Relaxed structures from a DFT study of the asymmetric 93° grain boundary (-1 -1 0)/(4 0 1) in C49 ZrSi2

They can include metastable forms and reference structures, such as a clean host or a free molecule. Learned potentials proposed many of the starting structures, and made any amorphous part.

A form of the boundary (148 Si and 74 Zr atoms), relaxed in r2SCAN:
222
Lattice="10.6025 0 0.0029 0.3207 10.5968 0.007 1.8585 2.8215 33.6786" pbc="T T T"
Zr 7.024 0.392 0.373
Zr 4.46 3.044 0.378
Zr 1.89 5.688 0.377
Zr 9.917 8.34 0.375
Si 9.799 0.508 0.883
Si 7.235 3.158 0.888
Si 4.668 5.811 0.893
Si 2.094 8.455 0.888
Si 2.528 1.16 1.606
Si 10.556 3.816 1.601
Si 7.983 6.464 1.606
Si 5.414 9.107 1.609
Si 4.877 0.873 1.983
Si 2.306 3.517 1.98
Si 10.336 6.172 1.973
Si 7.763 8.821 1.977
Si 8.182 1.518 2.697
Si 5.627 4.178 2.697
Si 3.059 6.82 2.701
Si 0.472 9.465 2.689
Zr 0.36 1.641 3.18
Zr 8.398 4.297 3.204
Zr 5.833 6.946 3.225
Zr 3.27 9.576 3.205
Zr 9.268 7.706 3.943
Zr 3.834 2.434 3.959
Zr 1.25 5.082 3.954
Zr 6.695 10.364 3.958
Si 9.479 10.467 4.419
Si 6.613 2.543 4.472
Si 4.055 5.199 4.458
Si 1.448 7.848 4.464
Si 1.893 0.535 5.136
Si 9.895 3.199 5.181
Si 7.341 5.825 5.23
Si 4.76 8.464 5.266
Si 1.632 2.885 5.517
Si 9.698 5.552 5.57
Si 7.134 8.199 5.592
Si 4.538 10.832 5.58
Si 7.535 0.899 6.314
Si 5.037 3.566 6.301
Si 2.414 6.239 6.265
Si 10.387 8.845 6.307
Zr 10.365 0.986 6.635
Zr 7.79 3.66 6.826
Zr 5.238 6.303 6.85
Zr 2.532 9.003 6.825
Zr 3.162 1.88 7.435
Zr 0.596 4.42 7.473
Zr 6.005 9.718 7.51
Zr 8.634 7.071 7.56
Si 3.296 4.565 7.808
Si 5.908 1.828 7.918
Si 0.796 7.094 7.913
Si 8.832 9.964 7.962
Si 1.69 10.92 8.727
Si 9.169 4.652 9.135
Si 6.731 5.125 9.056
Si 6.468 7.571 9.147
Si 3.364 8.555 9.414
Zr 9.703 1.898 9.524
Si 4.403 5.561 9.622
Si 3.298 0.962 9.911
Zr 10.931 8.926 9.863
Si 7.013 2.228 9.962
Si 3.519 3.276 10.13
Si 11.122 6.123 10.209
Si 1.09 3.551 10.366
Zr 7.635 9.908 10.397
Zr 8.364 6.525 10.912
Si 4.994 10.12 10.945
Si 1.443 11.322 11.118
Si 8.572 3.775 11.317
Zr 4.958 7.488 11.397
Si 2.177 7.753 11.581
Zr 5.815 4.069 11.667
Si 9.724 10.962 11.683
Si 6.095 1.267 12.115
Si 9.502 8.623 12.137
Zr 2.429 5.03 12.157
Zr 3.325 1.544 12.603
Si 10.235 5.326 12.616
Si 7.161 8.49 12.653
Zr 10.476 2.571 12.951
Si 3.804 9.352 13.047
Si 6.908 6.143 13.075
Zr 1.061 9.659 13.414
Si 7.668 2.809 13.485
Si 4.564 5.995 13.54
Si 4.359 3.656 13.929
Si 1.26 6.874 13.905
Zr 8.212 10.647 13.927
Si 2.003 3.52 14.351
Zr 9.088 7.158 14.388
Si 5.418 10.925 14.38
Si 9.297 4.367 14.815
Zr 5.62 8.142 14.849
Si 2.11 11.771 14.801
Si 10.367 11.642 15.242
Zr 6.514 4.651 15.285
Si 2.836 8.429 15.272
Si 6.713 1.876 15.725
Zr 3.045 5.642 15.726
Si 10.157 9.297 15.695
Zr 3.932 2.171 16.169
Si 10.894 5.937 16.16
Si 7.808 9.137 16.164
Zr 11.101 3.155 16.61
Si 7.57 6.799 16.609
Si 4.46 10 16.609
Si 8.331 3.441 17.067
Si 5.221 6.641 17.067
Zr 1.69 10.286 17.066
Si 4.983 4.304 17.512
Si 1.897 7.503 17.516
Zr 8.859 11.269 17.507
Zr 9.746 7.798 17.95
Si 2.634 4.144 17.981
Si 6.078 11.564 17.951
Si 2.423 1.798 18.434
Si 9.954 5.011 18.404
Zr 6.277 8.789 18.391
Zr 7.171 5.298 18.828
Si 10.681 1.669 18.875
Si 3.494 9.073 18.861
Si 7.373 2.515 19.297
Zr 3.703 6.283 19.288
Si 10.788 9.92 19.326
Zr 4.579 2.793 19.749
Si 8.432 9.784 19.747
Si 11.531 6.567 19.771
Si 8.227 7.445 20.136
Si 5.123 10.631 20.192
Zr 11.73 3.781 20.262
Si 8.987 4.088 20.629
Si 5.883 7.297 20.601
Zr 2.314 10.87 20.726
Si 5.63 4.95 21.023
Si 2.556 8.115 21.06
Zr 9.466 11.896 21.074
Si 3.288 4.817 21.539
Zr 10.362 8.41 21.519
Si 6.696 12.173 21.561
Si 3.067 2.479 21.994
Zr 6.976 9.372 22.01
Si 10.614 5.688 22.095
Zr 7.832 5.952 22.279
Si 4.219 9.665 22.36
Si 11.348 2.119 22.558
Si 7.796 3.32 22.731
Zr 4.427 6.915 22.764
Zr 5.156 3.533 23.28
Si 11.701 9.889 23.311
Si 1.669 7.318 23.467
Si 9.272 10.164 23.547
Si 5.778 11.212 23.715
Zr 1.86 4.514 23.813
Si 9.492 12.479 23.765
Si 8.388 7.88 24.054
Zr 3.088 11.542 24.152
Si 9.427 4.885 24.262
Si 6.323 5.869 24.529
Si 3.622 8.788 24.541
Si 6.06 8.316 24.62
Si 11.101 2.521 24.95
Si 3.959 3.476 25.714
Si 11.995 6.347 25.763
Si 6.883 11.612 25.758
Si 9.494 8.875 25.869
Zr 4.157 6.37 26.116
Zr 6.786 3.722 26.166
Zr 12.195 9.021 26.204
Zr 9.629 11.56 26.241
Zr 7.553 7.137 26.827
Zr 10.259 4.438 26.851
Zr 5.001 9.78 26.85
Zr 2.425 12.454 27.041
Si 2.404 4.595 27.369
Si 10.377 7.202 27.412
Si 7.754 9.874 27.375
Si 5.256 12.542 27.362
Si 8.253 2.609 28.097
Si 5.657 5.241 28.084
Si 3.093 7.888 28.106
Si 11.159 10.555 28.16
Si 8.031 4.976 28.41
Si 5.45 7.616 28.446
Si 2.896 10.241 28.495
Si 10.898 12.905 28.541
Si 11.343 5.593 29.213
Si 8.736 8.242 29.219
Si 6.178 10.898 29.204
Si 3.312 2.973 29.258
Zr 6.096 3.076 29.719
Zr 3.523 5.735 29.733
Zr 11.541 8.359 29.723
Zr 8.957 11.007 29.717
Zr 9.521 3.864 30.471
Zr 6.958 6.494 30.452
Zr 4.393 9.143 30.472
Zr 12.431 11.799 30.496
Si 12.319 3.976 30.987
Si 9.732 6.62 30.975
Si 7.164 9.263 30.979
Si 4.609 11.922 30.98
Si 5.027 4.619 31.7
Si 2.454 7.269 31.703
Si 10.485 9.923 31.696
Si 7.914 12.568 31.693
Si 7.377 4.334 32.067
Si 4.808 6.976 32.07
Si 2.235 9.624 32.075
Si 10.263 12.281 32.07
Si 10.697 4.986 32.789
Si 8.123 7.629 32.783
Si 5.556 10.283 32.789
Si 2.991 12.932 32.794
Zr 2.873 5.101 33.301
Zr 10.901 7.752 33.299
Zr 8.33 10.396 33.298
Zr 5.767 13.049 33.303
